Relaxed surfaces of BiO2HgCl (R-3m)

Miller indices refer to the conventional cell with roughly a = 3.9 Å, c = 46.6 Å. A slab's termination, or an adsorbate's site, needn't be the most stable one. Unless it was free, the lattice is the bulk crystal's, which may come from another functional.

A (10-11) slab (8 Bi, 8 Cl, 8 Hg and 16 O atoms), relaxed in r2SCAN+rVV10 with the first 18 atoms held:
40
Lattice="3.9042 0 0 -1.9521 15.43 0 0 0 27.0316" pbc="T T F"
Hg 1.952 4.916 10.914
O 1.952 1.905 11.134
Bi 0 13.695 11.401
O 0 11.669 11.549
O 0 4.008 12.11
Bi 0 1.982 12.259
O 1.952 13.772 12.525
Hg 1.952 10.761 12.746
Cl 1.952 6.506 13.057
Cl 0 9.417 13.974
Hg 0 5.163 14.286
O 0 2.152 14.506
Bi 1.952 13.942 14.773
O 1.952 11.916 14.921
O 1.952 4.255 15.482
Bi 1.952 2.229 15.631
O 0 14.019 15.897
Hg 0 11.008 16.118
Cl 0 6.851 7.017
Cl 0 11.458 7.267
Hg 0 4.63 7.546
O 0 2.525 7.836
Bi 1.952 13.864 7.995
O 0 14.86 8.485
Bi 1.952 2.013 8.819
O 1.952 4.184 9.012
Hg 0 10.771 9.557
O 1.952 13.097 9.87
Cl 1.952 9.194 10.464
Cl 0 6.73 16.567
O 0 2.827 17.162
Hg 1.952 5.153 17.474
O 0 11.74 18.02
Bi 0 13.911 18.212
O 1.952 1.064 18.547
Bi 0 2.06 19.036
O 1.952 13.399 19.196
Hg 1.952 11.293 19.486
Cl 1.952 4.466 19.764
Cl 1.952 9.073 20.015

A (10-17) slab (8 Bi, 8 Cl, 8 Hg and 16 O atoms), relaxed in r2SCAN+rVV10 with the first 16 atoms held:
40
Lattice="3.9042 0 0 -1.9521 17.2933 0 0 0 25.9025" pbc="T T F"
O 0 8.208 11.199
Cl 1.952 5.538 11.301
O 1.952 10.525 11.278
Cl 0 2.5 11.592
O 1.952 14.806 11.616
O 0 17.124 11.694
Bi 0 15.315 12.622
Hg 1.952 7.839 12.655
Hg 1.952 1.742 13.248
Bi 1.952 11.559 13.281
O 1.952 9.75 14.208
Cl 0 7.081 14.31
O 0 12.068 14.286
Cl 1.952 4.043 14.601
O 0 16.349 14.625
O 0 1.373 14.703
Cl 1.952 0.651 6.039
Bi 1.952 8.73 7.105
Cl 0 6.15 7.427
O 0 9.711 7.409
Hg 0 16.11 7.374
O 0 14.279 8.413
O 1.952 16.165 8.96
O 1.952 8.728 9.144
Bi 1.952 14.14 9.483
Hg 0 6.596 9.768
Bi 0 9.942 10.017
Hg 0 0.34 10.436
Hg 0 9.241 15.466
Bi 1.952 16.932 15.885
Hg 0 2.984 16.135
Bi 0 12.734 16.42
O 1.952 0.853 16.758
O 0 10.709 16.942
O 1.952 12.595 17.489
Cl 0 3.431 18.475
Hg 1.952 10.764 18.528
O 1.952 17.163 18.494
Bi 1.952 0.851 18.798
Cl 1.952 8.93 19.864

A (0001) slab (2 Bi, 2 Cl, 2 Hg and 4 O atoms), relaxed in r2SCAN+rVV10 with the first 4 atoms held:
10
Lattice="3.9042 0 0 -1.9521 3.3812 0 0 0 27.0126" pbc="T T F"
O 1.952 1.127 11.679
Bi 0 2.254 11.684
Bi 1.952 1.127 15.328
O 0 2.254 15.334
Cl 0 0 7.221
Hg 1.952 1.127 8.658
O 0 2.254 9.652
O 1.952 1.127 17.361
Hg 0 2.254 18.354
Cl 0 0 19.792

A (01-18) slab (8 Bi, 8 Cl, 8 Hg and 16 O atoms), relaxed in r2SCAN+rVV10 with the first 14 atoms held:
40
Lattice="3.9042 0 0 0 17.8357 0 0 0 28.081" pbc="T T F"
O 0 4.864 12.144
O 1.952 11.475 12.099
O 1.952 8.587 13.019
O 0 1.976 13.065
Hg 1.952 0.55 13.535
Cl 0 16.582 13.785
Bi 0 8.012 13.989
Bi 0 3.729 14.092
Cl 0 12.995 14.296
Hg 1.952 11.192 14.546
O 0 9.766 15.016
O 1.952 3.155 15.062
O 0 6.878 15.937
O 1.952 0.266 15.982
Cl 0 4.363 6.391
Hg 1.952 4.22 8.027
Bi 0 7.687 8.518
O 1.952 7.535 9.427
O 0 5.785 9.501
O 0 9.405 9.865
O 1.952 3.672 10.064
Cl 1.952 14.218 10.638
Cl 1.952 0.647 10.715
Hg 0 2.483 10.83
Bi 1.952 5.649 10.962
Bi 1.952 9.642 11.02
Hg 0 12.857 11.665
Hg 0 16.721 16.416
Bi 1.952 2.1 17.061
Bi 1.952 6.093 17.12
Hg 0 9.258 17.251
Cl 1.952 11.095 17.366
Cl 1.952 15.36 17.443
O 1.952 8.07 18.017
O 0 2.337 18.216
O 0 5.957 18.58
O 1.952 4.206 18.654
Bi 0 4.054 19.563
Hg 1.952 7.522 20.054
Cl 0 7.379 21.69

A (0001) slab (4 Bi, 4 Cl, 4 Hg and 8 O atoms), relaxed in r2SCAN+rVV10 with the first 10 atoms held:
20
Lattice="3.9042 0 0 -1.9521 3.3812 0 0 0 42.4014" pbc="T T F"
Bi 1.952 1.127 15.328
O 0 2.254 15.334
O 1.952 1.127 17.36
Hg 0 2.254 18.353
Cl 0 0 19.783
Cl 0 2.254 22.619
Hg 0 0 24.049
O 1.952 1.127 25.041
O 0 0 27.068
Bi 1.952 1.127 27.073
Cl 0 0 7.221
Hg 1.952 1.127 8.658
O 0 2.254 9.652
O 1.952 1.127 11.679
Bi 0 2.254 11.684
Bi 0 0 30.717
O 1.952 1.127 30.722
O 0 0 32.749
Hg 1.952 1.127 33.743
Cl 0 2.254 35.181
